Relaxed structures from a DFT study of S on C's site at the single Shockley stacking fault (3,1) on (0001) in SiC (P63mc); 4H polytype

They can include metastable forms, forms that only their symmetry keeps from distorting, and reference structures, such as a clean host or a free molecule. Many lattices were held, and may come from another functional. Learned potentials proposed many of the starting structures, and made any amorphous part.

A periodic cell with the fault and a point defect at one site (143 C, 1 S and 144 Si atoms), relaxed in r2SCAN:
288
Lattice="9.2277 -5.3276 0 0 10.6552 0 -1.538 -0.8879 30.2142" pbc="T T T"
Si 7.69 -2.666 0.009
Si 3.076 -0.002 0.009
Si 6.152 -0.002 0.009
Si 1.538 2.661 0.009
Si 4.614 2.661 0.009
Si 7.691 2.662 0.009
Si 0 5.325 0.009
Si 3.076 5.325 0.009
Si 6.152 5.325 0.009
Si 1.538 7.989 0.009
Si 4.614 7.989 0.01
Si 0.001 10.653 0.008
C 4.615 -2.665 1.897
C 7.691 -2.665 1.897
C 0.002 -0.001 1.897
C 3.078 -0.001 1.896
C 6.153 -0.001 1.897
C 1.54 2.662 1.896
C 4.616 2.663 1.897
C 7.692 2.663 1.897
C 0.002 5.326 1.897
C 3.077 5.326 1.897
C 6.154 5.327 1.897
C 1.54 7.99 1.897
Si 7.692 -4.441 2.523
Si 3.078 -1.777 2.523
Si 6.154 -1.777 2.523
Si 1.54 0.887 2.522
Si 4.615 0.887 2.523
Si 7.692 0.887 2.522
Si 0.002 3.55 2.522
Si 3.078 3.55 2.523
Si 6.154 3.551 2.522
Si 1.54 6.214 2.522
Si 4.616 6.214 2.522
Si 0.002 8.878 2.523
C 7.692 -4.44 4.404
C 3.078 -1.776 4.404
C 6.154 -1.776 4.404
C 1.54 0.888 4.404
C 4.616 0.888 4.404
C 7.692 0.888 4.404
C 0.003 3.551 4.404
C 3.078 3.551 4.404
C 6.154 3.551 4.404
C 1.54 6.215 4.404
C 4.616 6.215 4.404
C 0.003 8.879 4.404
Si 6.154 -3.552 5.036
Si 1.541 -0.888 5.037
Si 4.617 -0.888 5.036
Si 7.692 -0.888 5.036
Si 0.003 1.775 5.037
Si 3.078 1.775 5.036
Si 6.154 1.775 5.036
Si 1.541 4.439 5.036
Si 4.616 4.439 5.036
Si 7.692 4.439 5.036
Si 0.003 7.103 5.036
Si 3.079 7.103 5.036
C 6.154 -3.552 6.925
C 1.541 -0.888 6.925
C 4.617 -0.888 6.924
C 7.692 -0.888 6.924
C 0.003 1.776 6.925
C 3.079 1.776 6.925
C 6.155 1.776 6.924
C 1.541 4.44 6.924
C 4.617 4.44 6.924
C 7.692 4.44 6.924
C 0.003 7.103 6.925
C 3.079 7.104 6.924
Si 7.693 -4.44 7.55
Si 3.079 -1.776 7.549
Si 6.155 -1.775 7.549
Si 4.617 0.888 7.55
Si 0.003 3.553 7.549
Si 3.079 3.552 7.55
Si 6.155 3.552 7.549
Si 1.541 6.216 7.55
Si 0.003 8.88 7.55
Si 1.541 0.888 7.55
Si 7.692 0.888 7.55
Si 4.617 6.216 7.55
C 7.694 -4.438 9.432
C 3.082 -1.775 9.432
C 6.157 -1.774 9.432
C 1.543 0.889 9.433
C 4.619 0.889 9.432
C 7.694 0.889 9.433
C 0.005 3.554 9.431
C 3.08 3.554 9.432
C 6.155 3.552 9.432
C 1.543 6.216 9.432
C 4.618 6.216 9.433
C 0.005 8.88 9.432
Si 4.621 -2.663 10.065
Si 7.695 -2.661 10.063
Si 0.005 0.001 10.065
Si 3.082 0.001 10.064
Si 6.157 0.001 10.068
Si 1.543 2.667 10.064
Si 4.617 2.664 10.064
Si 7.694 2.665 10.065
Si 0.005 5.331 10.065
Si 3.081 5.329 10.068
Si 6.156 5.328 10.065
Si 1.544 7.992 10.063
C 4.625 -2.663 11.954
C 7.698 -2.659 11.952
C 0.007 0.002 11.955
C 3.085 0 11.953
C 6.158 0.002 11.959
C 1.544 2.669 11.952
C 4.617 2.664 11.953
C 7.694 2.666 11.954
C 0.007 5.335 11.954
C 3.082 5.33 11.959
C 6.157 5.328 11.954
C 1.548 7.993 11.952
Si 7.693 -4.434 12.572
Si 3.087 -1.777 12.573
Si 6.161 -1.775 12.582
Si 1.548 0.892 12.572
Si 4.619 0.891 12.583
Si 7.696 0.892 12.583
Si 0.006 3.56 12.573
Si 3.082 3.552 12.583
Si 6.152 3.55 12.573
Si 1.545 6.221 12.582
Si 4.622 6.217 12.583
Si 0.008 8.877 12.572
C 7.69 -4.433 14.458
C 3.093 -1.779 14.457
C 6.161 -1.775 14.472
C 1.551 0.894 14.457
C 4.619 0.888 14.472
C 7.695 0.892 14.471
C 6.147 3.547 14.458
C 0.007 3.565 14.457
C 3.08 3.554 14.472
C 1.545 6.22 14.472
C 4.621 6.216 14.471
C 0.007 8.874 14.458
Si 1.554 -0.889 15.047
Si 0.008 1.788 15.047
Si 6.154 -3.551 15.084
Si 4.622 -0.888 15.088
Si 7.695 -0.881 15.085
Si 3.08 1.777 15.083
Si 6.157 1.774 15.086
Si 1.544 4.444 15.088
Si 4.616 4.442 15.085
Si 7.685 4.436 15.051
Si 0.003 7.102 15.084
Si 3.086 7.102 15.085
C 6.157 -3.554 16.992
C 1.574 -0.906 16.952
C 4.619 -0.892 16.984
C 7.694 -0.886 16.985
C 0.003 1.813 16.952
C 3.076 1.774 16.991
C 6.149 1.774 16.985
C 1.539 4.444 16.984
C 4.612 4.436 16.985
C 7.659 4.42 16.952
C 0.002 7.106 16.992
C 3.082 7.103 16.984
Si 0 -0.002 17.207
Si 4.616 -2.663 17.6
Si 7.688 -2.656 17.596
Si 3.091 -0.005 17.588
Si 6.151 -0.003 17.591
Si 1.543 2.676 17.588
Si 4.614 2.662 17.606
Si 7.683 2.656 17.59
Si 0.003 5.327 17.6
Si 3.074 5.326 17.591
Si 6.144 5.323 17.59
Si 1.546 7.983 17.596
C 4.617 -2.671 19.514
C 7.672 -2.642 19.514
S -0.009 -0.008 19.465
C 3.103 -0.003 19.511
C 6.15 -0.005 19.504
C 7.671 2.631 19.513
C 1.551 2.685 19.511
C 4.605 2.656 19.516
C -0.002 5.331 19.515
C 3.073 5.324 19.504
C 6.116 5.324 19.512
C 1.55 7.962 19.514
Si 4.644 -0.9 20.144
Si 7.678 -0.86 20.145
Si 6.126 1.746 20.145
Si 4.577 4.428 20.145
Si 1.545 4.468 20.144
Si 3.096 7.075 20.145
Si 6.144 -3.554 20.157
Si 1.756 -1.018 20.234
Si 3.078 1.774 20.156
Si -0.002 2.026 20.234
Si 7.461 4.305 20.233
Si -0.003 7.095 20.157
C 6.152 -3.557 22.05
C 4.616 -0.893 22.042
C 7.685 -0.887 22.043
C 3.071 1.77 22.049
C 6.145 1.768 22.043
C 1.537 4.44 22.042
C 4.606 4.434 22.043
C -0.002 7.102 22.05
C 3.077 7.095 22.043
C 1.554 -0.903 22.068
C -0.002 1.793 22.068
C 7.668 4.424 22.067
Si 4.611 -2.667 22.677
Si 7.672 -2.653 22.694
Si -0.001 -0.003 22.666
Si 3.094 0.002 22.694
Si 6.149 -0.004 22.678
Si 7.682 2.638 22.693
Si 1.551 2.674 22.694
Si 4.612 2.66 22.678
Si -0.003 5.322 22.677
Si 3.073 5.324 22.679
Si 6.128 5.33 22.693
Si 1.541 7.967 22.694
C -0.002 -0.004 24.545
C 4.612 -2.667 24.559
C 7.686 -2.665 24.566
C 3.078 -0.003 24.566
C 6.15 -0.004 24.56
C 1.539 2.663 24.566
C 4.613 2.66 24.559
C 7.687 2.657 24.566
C -0.001 5.323 24.559
C 3.074 5.324 24.56
C 6.147 5.324 24.566
C 1.537 7.984 24.566
Si 7.686 -4.443 25.192
Si 3.077 -1.781 25.195
Si 6.146 -1.779 25.197
Si 1.539 0.885 25.191
Si 4.615 0.886 25.197
Si 7.689 0.88 25.196
Si -0.001 3.55 25.195
Si 3.077 3.549 25.197
Si 6.149 3.547 25.195
Si 1.535 6.208 25.197
Si 4.609 6.214 25.197
Si -0.002 8.873 25.192
C 7.689 -4.444 27.079
C 3.074 -1.78 27.082
C 6.149 -1.78 27.084
C 1.535 0.883 27.079
C 4.613 0.885 27.084
C 7.688 0.883 27.084
C -0.002 3.548 27.082
C 3.075 3.548 27.084
C 6.15 3.547 27.082
C 1.536 6.21 27.084
C 4.611 6.212 27.084
C -0.002 8.877 27.079
Si 4.612 -2.667 27.71
Si 7.688 -2.668 27.708
Si -0.001 -0.004 27.708
Si 3.075 -0.004 27.708
Si 6.15 -0.004 27.71
Si 1.537 2.66 27.708
Si 4.613 2.66 27.71
Si 7.688 2.66 27.708
Si -0.001 5.323 27.71
Si 3.074 5.324 27.71
Si 6.15 5.324 27.708
Si 1.537 7.987 27.708
C 4.614 -2.666 29.591
C 7.69 -2.667 29.59
C 0 -0.003 29.589
C 3.076 -0.002 29.59
C 6.152 -0.003 29.591
C 1.538 2.661 29.59
C 4.614 2.661 29.591
C 7.69 2.661 29.59
C 0 5.325 29.591
C 3.076 5.325 29.592
C 6.152 5.325 29.59
C 1.538 7.989 29.59

A periodic cell with the fault and a point defect at one site (143 C, 1 S and 144 Si atoms), relaxed in r2SCAN:
288
Lattice="9.2277 -5.3276 0 0 10.6552 0 -1.538 -0.8879 30.2142" pbc="T T T"
Si 4.614 -2.665 0.012
Si 7.69 -2.665 0.012
Si 0.001 -0.002 0.012
Si 3.076 -0.002 0.012
Si 6.152 -0.001 0.013
Si 1.539 2.662 0.012
Si 4.614 2.662 0.012
Si 7.691 2.662 0.013
Si 0 5.326 0.012
Si 3.076 5.326 0.013
Si 6.153 5.326 0.012
Si 1.538 7.99 0.012
C 4.614 -2.665 1.899
C 7.69 -2.665 1.899
C 0.001 -0.002 1.899
C 3.076 -0.002 1.898
C 6.152 -0.001 1.899
C 1.539 2.662 1.898
C 4.615 2.662 1.899
C 7.691 2.662 1.899
C 0.001 5.326 1.899
C 3.076 5.326 1.899
C 6.153 5.326 1.899
C 1.538 7.99 1.899
Si 7.69 -4.441 2.525
Si 3.076 -1.777 2.525
Si 6.152 -1.778 2.525
Si 1.539 0.886 2.525
Si 4.614 0.886 2.525
Si 7.69 0.886 2.525
Si 0.001 3.55 2.525
Si 3.076 3.55 2.525
Si 6.153 3.55 2.525
Si 1.538 6.214 2.525
Si 4.614 6.214 2.525
Si 0.001 8.878 2.525
C 7.69 -4.442 4.405
C 3.076 -1.778 4.405
C 6.152 -1.778 4.405
C 1.538 0.886 4.405
C 4.614 0.886 4.405
C 7.69 0.886 4.405
C 0 3.55 4.405
C 3.076 3.549 4.404
C 6.152 3.55 4.405
C 1.538 6.214 4.405
C 4.614 6.214 4.405
C 0 8.877 4.405
Si 6.152 -3.554 5.039
Si 1.538 -0.89 5.038
Si 4.614 -0.89 5.038
Si 7.69 -0.89 5.038
Si 0 1.774 5.038
Si 3.076 1.774 5.039
Si 6.152 1.774 5.038
Si 1.538 4.438 5.038
Si 4.614 4.438 5.038
Si 7.69 4.438 5.039
Si 0 7.101 5.039
Si 3.076 7.101 5.038
C 6.151 -3.554 6.925
C 1.538 -0.89 6.925
C 4.614 -0.89 6.924
C 7.689 -0.89 6.923
C 0 1.774 6.925
C 3.076 1.774 6.925
C 6.152 1.773 6.923
C 1.538 4.437 6.924
C 4.613 4.438 6.923
C 7.689 4.437 6.925
C 0 7.101 6.925
C 3.075 7.101 6.923
Si 3.076 -1.779 7.549
Si 6.151 3.549 7.549
Si 0 3.551 7.55
Si 7.689 -4.442 7.552
Si 6.151 -1.777 7.551
Si 1.538 0.886 7.552
Si 4.614 0.886 7.551
Si 7.689 0.885 7.551
Si 3.076 3.55 7.551
Si 1.538 6.213 7.551
Si 4.613 6.213 7.551
Si 0 8.877 7.552
C 7.689 -4.441 9.432
C 3.078 -1.779 9.429
C 6.152 -1.777 9.432
C 1.539 0.886 9.432
C 4.615 0.885 9.432
C 7.689 0.885 9.432
C 6.15 3.548 9.429
C 0 3.552 9.429
C 3.076 3.551 9.432
C 1.539 6.213 9.432
C 4.613 6.213 9.432
C 0 8.877 9.432
Si 4.616 -2.667 10.066
Si 7.691 -2.663 10.063
Si 0 -0.002 10.067
Si 3.079 -0.004 10.063
Si 6.152 -0.002 10.069
Si 1.537 2.665 10.063
Si 4.613 2.661 10.066
Si 7.687 2.661 10.063
Si 0 5.328 10.066
Si 3.076 5.326 10.069
Si 6.15 5.323 10.063
Si 1.541 7.989 10.063
C 7.693 -2.659 11.947
C 3.082 -0.006 11.947
C 1.537 2.669 11.947
C 7.684 2.66 11.947
C 6.148 5.321 11.947
C 1.546 7.988 11.947
C 4.619 -2.668 11.955
C 0.001 -0.002 11.955
C 6.153 -0.002 11.96
C 4.611 2.66 11.955
C 0.001 5.33 11.955
C 3.077 5.326 11.96
Si 7.679 -4.435 12.566
Si 3.08 -1.779 12.58
Si 6.155 -1.78 12.583
Si 1.55 0.893 12.566
Si 4.612 0.885 12.583
Si 7.692 0.889 12.583
Si 3.075 3.548 12.583
Si 6.15 3.548 12.58
Si 0.001 3.554 12.58
Si 1.538 6.217 12.583
Si 4.618 6.213 12.583
Si 0.001 8.864 12.566
C 7.657 -4.422 14.432
C 1.573 0.906 14.431
C 0.001 8.838 14.432
C 3.073 -1.775 14.461
C 6.151 -1.773 14.475
C 4.62 0.887 14.475
C 7.689 0.882 14.475
C 0.001 3.545 14.461
C 3.08 3.554 14.475
C 6.158 3.553 14.461
C 1.542 6.21 14.475
C 4.611 6.214 14.475
Si 6.149 -3.55 15.077
Si 1.495 -0.864 15.071
Si 4.609 -0.89 15.087
Si 7.695 -0.895 15.087
Si 0.001 1.724 15.071
Si 3.082 1.777 15.077
Si 6.156 1.78 15.087
Si 1.536 4.433 15.087
Si 4.622 4.437 15.087
Si 7.735 4.463 15.071
Si 0.002 7.096 15.077
Si 3.075 7.108 15.087
Si 0.001 -0.002 16.915
C 6.159 -3.557 16.996
C 1.602 -0.926 16.976
C 4.622 -0.893 16.99
C 7.691 -0.882 16.99
C 0.001 1.847 16.976
C 3.071 1.771 16.996
C 6.146 1.77 16.99
C 1.54 4.445 16.99
C 4.608 4.434 16.99
C 7.628 4.401 16.977
C 0.001 7.108 16.996
C 3.083 7.098 16.99
Si 4.616 -2.666 17.608
Si 7.697 -2.654 17.604
Si 3.084 -0.013 17.604
Si 6.153 -0.002 17.594
Si 1.533 2.674 17.604
Si 4.613 2.661 17.608
Si 7.677 2.661 17.604
Si 0.001 5.327 17.608
Si 3.077 5.326 17.595
Si 6.145 5.315 17.604
Si 1.553 7.989 17.604
S 0.001 -0.002 19.434
C 4.618 -2.668 19.522
C 7.673 -2.641 19.526
C 3.107 0.001 19.527
C 6.152 -0.002 19.51
C 7.677 2.634 19.526
C 1.556 2.687 19.527
C 4.61 2.659 19.522
C 0.001 5.33 19.522
C 3.076 5.325 19.511
C 6.121 5.328 19.526
C 1.551 7.961 19.527
Si 4.643 -0.896 20.149
Si 7.681 -0.862 20.149
Si 6.133 1.751 20.149
Si 4.585 4.432 20.149
Si 1.548 4.465 20.149
Si 3.096 7.079 20.149
Si 6.147 -3.551 20.162
Si 1.732 -1.002 20.23
Si 3.082 1.777 20.162
Si 0 1.998 20.23
Si 7.496 4.325 20.23
Si 0 7.095 20.162
C 4.619 -0.892 22.05
C 7.688 -0.885 22.05
C 6.148 1.769 22.05
C 1.539 4.443 22.05
C 4.608 4.436 22.05
C 3.08 7.097 22.05
C 6.153 -3.555 22.058
C 1.557 -0.901 22.075
C 0 1.796 22.075
C 3.074 1.773 22.058
C 7.67 4.426 22.075
C 0 7.103 22.058
Si 4.614 -2.666 22.68
Si 7.676 -2.653 22.695
Si 0 -0.002 22.667
Si 3.094 0.003 22.695
Si 6.152 -0.002 22.681
Si 7.685 2.643 22.695
Si 1.552 2.675 22.695
Si 4.614 2.661 22.68
Si 0 5.325 22.68
Si 3.076 5.325 22.681
Si 6.133 5.33 22.695
Si 1.543 7.97 22.695
C 4.613 -2.665 24.564
C 7.687 -2.663 24.57
C 0 -0.002 24.55
C 3.079 -0.001 24.57
C 6.152 -0.002 24.565
C 1.54 2.664 24.57
C 4.614 2.662 24.564
C 7.688 2.658 24.57
C 0 5.324 24.564
C 3.076 5.325 24.565
C 6.148 5.326 24.57
C 1.539 7.986 24.57
Si 7.688 -4.441 25.196
Si 3.077 -1.779 25.201
Si 6.148 -1.776 25.201
Si 1.539 0.887 25.196
Si 4.617 0.888 25.202
Si 7.69 0.882 25.202
Si 6.15 3.549 25.201
Si 0 3.551 25.201
Si 3.079 3.551 25.201
Si 1.537 6.21 25.202
Si 4.611 6.216 25.201
Si 0 8.876 25.196
C 7.691 -4.442 27.083
C 3.076 -1.778 27.087
C 6.151 -1.777 27.088
C 1.537 0.886 27.083
C 4.615 0.887 27.088
C 7.69 0.885 27.088
C 6.152 3.55 27.087
C 0 3.55 27.087
C 3.077 3.55 27.088
C 1.538 6.213 27.088
C 4.613 6.215 27.088
C 0 8.879 27.083
Si 4.614 -2.665 27.714
Si 7.69 -2.666 27.712
Si 0 -0.002 27.712
Si 3.076 -0.001 27.712
Si 6.152 -0.002 27.714
Si 1.539 2.662 27.712
Si 4.615 2.662 27.714
Si 7.69 2.662 27.712
Si 0 5.325 27.714
Si 3.076 5.326 27.714
Si 6.152 5.326 27.712
Si 1.538 7.99 27.712
C 4.614 -2.665 29.594
C 7.69 -2.666 29.592
C 0.001 -0.002 29.592
C 3.076 -0.001 29.592
C 6.152 -0.002 29.594
C 1.539 2.662 29.592
C 4.615 2.662 29.594
C 7.691 2.662 29.592
C 0.001 5.326 29.594
C 3.076 5.326 29.594
C 6.153 5.326 29.592
C 1.538 7.99 29.592

A periodic cell with the fault and a point defect at one site (143 C, 1 S and 144 Si atoms), relaxed in r2SCAN:
288
Lattice="9.2277 -5.3276 0 0 10.6552 0 -1.538 -0.8879 30.2142" pbc="T T T"
C 4.615 -2.662 1.887
C 7.691 -2.661 1.888
C 0.001 0.002 1.888
C 3.077 0.002 1.888
C 6.153 0.002 1.887
C 1.539 2.666 1.888
C 4.615 2.666 1.887
C 7.69 2.666 1.888
C 0.001 5.33 1.888
C 3.077 5.33 1.887
C 6.152 5.329 1.888
C 1.539 7.993 1.888
Si 7.69 -4.437 2.506
Si 3.078 -1.774 2.507
Si 6.153 -1.773 2.507
Si 1.54 0.89 2.507
Si 4.615 0.89 2.507
Si 7.69 0.889 2.507
Si 0.001 3.554 2.507
Si 3.077 3.554 2.507
Si 6.152 3.553 2.507
Si 1.539 6.217 2.507
Si 4.614 6.217 2.507
Si 0.001 8.881 2.507
C 7.688 -4.437 4.394
C 3.077 -1.775 4.395
C 6.151 -1.773 4.395
C 1.54 0.891 4.395
C 4.615 0.89 4.395
C 7.688 0.888 4.395
C 0 3.554 4.395
C 3.076 3.555 4.395
C 6.15 3.553 4.395
C 1.539 6.216 4.395
C 4.612 6.218 4.395
C 0 8.88 4.395
Si 6.147 -3.548 5.019
Si 1.539 -0.887 5.018
Si 4.614 -0.885 5.024
Si 7.689 -0.887 5.025
Si 0 1.778 5.017
Si 3.08 1.78 5.02
Si 6.152 1.777 5.025
Si 1.538 4.441 5.025
Si 4.612 4.443 5.024
Si 7.687 4.44 5.018
Si 0 7.1 5.019
Si 3.075 7.105 5.025
C 6.141 -3.545 6.913
C 1.538 -0.887 6.912
C 4.614 -0.883 6.918
C 7.689 -0.889 6.919
C -0.001 1.776 6.911
C 3.084 1.783 6.913
C 6.153 1.778 6.92
C 1.537 4.439 6.919
C 4.611 4.445 6.918
C 7.687 4.44 6.912
C -0.001 7.095 6.91
C 3.073 7.106 6.92
Si 7.675 -4.432 7.51
Si 3.079 -1.773 7.539
Si 6.149 -1.771 7.545
Si 1.551 0.896 7.511
Si 4.618 0.891 7.546
Si 7.688 0.886 7.545
Si -0.001 3.551 7.539
Si 3.076 3.557 7.545
Si 6.147 3.554 7.539
Si 1.537 6.214 7.545
Si 4.607 6.219 7.545
Si -0.001 8.865 7.512
C 7.671 -4.429 9.407
C 3.079 -1.77 9.426
C 6.15 -1.772 9.434
C 1.554 0.898 9.407
C 4.618 0.894 9.435
C 7.692 0.889 9.43
C -0.001 3.546 9.427
C 3.076 3.556 9.434
C 6.148 3.558 9.425
C 1.535 6.217 9.43
C 4.609 6.221 9.434
C -0.001 8.865 9.402
Si -0.001 0.003 9.833
Si 4.612 -2.659 10.072
Si 7.685 -2.652 10.062
Si 3.089 0.001 10.062
Si 6.157 0.005 10.082
Si 1.541 2.675 10.063
Si 4.615 2.669 10.072
Si 7.678 2.663 10.064
Si 0 5.323 10.069
Si 3.069 5.332 10.082
Si 6.137 5.328 10.062
Si 1.548 7.991 10.064
C 7.634 2.65 11.933
C 0 5.288 11.942
C 1.594 7.977 11.932
C 4.61 -2.655 11.965
C 7.672 -2.635 11.962
S -0.002 -0.061 11.995
C 3.11 0.007 11.962
C 6.166 0.006 11.97
C 1.554 2.691 11.962
C 4.617 2.673 11.966
C 3.061 5.333 11.97
C 6.117 5.335 11.963
Si 3.076 -1.776 12.6
Si 6.131 -1.746 12.602
Si 4.655 0.901 12.601
Si 7.742 0.892 12.633
Si 0 3.555 12.602
Si 3.096 3.581 12.602
Si 6.151 3.552 12.6
Si 1.485 6.219 12.632
Si 4.572 6.229 12.601
Si 7.477 -4.314 12.683
Si 1.75 1.013 12.683
Si 0 8.283 12.821
C 7.672 -4.424 14.51
C 3.07 -1.776 14.486
C 6.143 -1.778 14.486
C 1.555 0.903 14.51
C 4.615 0.891 14.485
C 7.659 0.862 14.513
C 3.084 3.55 14.486
C 0 3.554 14.487
C 6.156 3.552 14.486
C 1.568 6.189 14.513
C 4.613 6.219 14.485
C -0.001 8.903 14.559
Si 6.127 -3.538 15.132
Si 1.538 -0.885 15.129
Si 4.612 -0.883 15.115
Si 7.675 -0.891 15.127
Si -0.001 1.786 15.121
Si 3.101 1.79 15.132
Si 6.153 1.765 15.125
Si 1.553 4.437 15.127
Si 4.614 4.445 15.116
Si 7.689 4.442 15.129
Si 0 7.075 15.062
Si 3.074 7.093 15.124
C 6.146 -3.55 17.011
C 1.544 -0.887 17.008
C 4.614 -0.886 17.001
C 7.691 -0.896 17.009
C 0 1.773 17.001
C 3.081 1.778 17.011
C 6.151 1.779 17.007
C 1.536 4.432 17.009
C 4.613 4.441 17.001
C 7.683 4.441 17.008
C 0 7.091 16.994
C 3.076 7.107 17.007
Si 4.607 -2.66 17.638
Si 7.69 -2.665 17.636
Si -0.001 -0.005 17.626
Si 3.078 -0.002 17.637
Si 6.154 0.001 17.628
Si 1.536 2.663 17.636
Si 4.619 2.668 17.638
Si 7.696 2.658 17.626
Si 0 5.326 17.632
Si 3.073 5.329 17.627
Si 6.148 5.325 17.637
Si 1.53 7.985 17.626
C 4.613 -2.663 19.528
C 7.689 -2.667 19.526
C -0.001 -0.001 19.522
C 3.077 0 19.527
C 6.152 -0.001 19.523
C 1.537 2.66 19.527
C 4.613 2.665 19.528
C 7.69 2.663 19.523
C -0.001 5.324 19.527
C 3.075 5.327 19.523
C 6.149 5.328 19.527
C 1.536 7.99 19.523
Si 1.537 -0.89 20.149
Si 6.153 1.776 20.15
Si 7.689 4.438 20.149
Si -0.001 7.102 20.149
Si 3.073 7.104 20.15
Si 6.15 -3.552 20.153
Si 4.614 -0.887 20.152
Si 7.69 -0.889 20.15
Si -0.001 1.773 20.152
Si 3.076 1.775 20.153
Si 1.536 4.438 20.15
Si 4.612 4.44 20.152
C 6.15 -3.552 22.045
C 1.536 -0.889 22.043
C 4.612 -0.888 22.045
C 7.688 -0.889 22.044
C -0.002 1.775 22.045
C 3.075 1.775 22.045
C 6.151 1.775 22.043
C 1.537 4.438 22.044
C 4.612 4.439 22.045
C 7.688 4.439 22.043
C -0.002 7.102 22.044
C 3.074 7.103 22.043
Si 4.612 -2.664 22.665
Si 7.688 -2.665 22.665
Si -0.002 -0.001 22.664
Si 3.074 -0.001 22.665
Si 6.15 -0.001 22.665
Si 1.537 2.663 22.665
Si 4.613 2.663 22.665
Si 7.689 2.663 22.664
Si -0.002 5.327 22.664
Si 3.074 5.327 22.665
Si 6.15 5.327 22.665
Si 1.536 7.99 22.664
C 4.612 -2.664 24.552
C 7.689 -2.664 24.552
C -0.001 0 24.552
C 3.074 0 24.552
C 6.151 0 24.552
C 1.537 2.664 24.552
C 4.613 2.664 24.552
C 7.688 2.664 24.552
C -0.001 5.327 24.552
C 3.075 5.328 24.552
C 6.151 5.327 24.552
C 1.537 7.991 24.552
Si 7.689 -4.44 25.179
Si 3.074 -1.776 25.179
Si 6.151 -1.776 25.179
Si 1.537 0.888 25.179
Si 4.613 0.888 25.179
Si 7.689 0.888 25.179
Si -0.001 3.552 25.179
Si 3.075 3.552 25.179
Si 6.151 3.552 25.179
Si 1.537 6.216 25.179
Si 4.613 6.216 25.179
Si -0.001 8.879 25.179
C 7.689 -4.439 27.073
C 3.076 -1.775 27.073
C 6.152 -1.775 27.073
C 1.538 0.889 27.073
C 4.614 0.889 27.073
C 7.69 0.889 27.073
C 0 3.553 27.073
C 3.076 3.553 27.073
C 6.152 3.552 27.073
C 1.538 6.217 27.073
C 4.614 6.216 27.073
C 0 8.88 27.073
Si 4.614 -2.663 27.693
Si 7.69 -2.663 27.693
Si 0 0.001 27.693
Si 3.076 0.001 27.693
Si 6.152 0.001 27.693
Si 1.538 2.665 27.693
Si 4.614 2.665 27.693
Si 7.69 2.665 27.693
Si 0 5.329 27.693
Si 3.076 5.329 27.693
Si 6.152 5.328 27.693
Si 1.538 7.993 27.693
C 4.615 -2.662 29.581
C 7.691 -2.662 29.581
C 0.001 0.002 29.581
C 3.077 0.002 29.581
C 6.153 0.002 29.581
C 1.539 2.666 29.581
C 4.615 2.666 29.581
C 7.691 2.666 29.581
C 0.001 5.329 29.581
C 3.077 5.329 29.581
C 6.153 5.329 29.581
C 1.539 7.993 29.581
Si 3.077 -3.55 30.208
Si 6.153 -3.55 30.208
Si -1.537 -0.886 30.208
Si 1.539 -0.886 30.208
Si 4.615 -0.886 30.208
Si 0.001 1.778 30.208
Si 3.077 1.778 30.208
Si 6.153 1.778 30.208
Si -1.537 4.442 30.208
Si 1.539 4.441 30.208
Si 4.615 4.441 30.208
Si 0.001 7.105 30.208
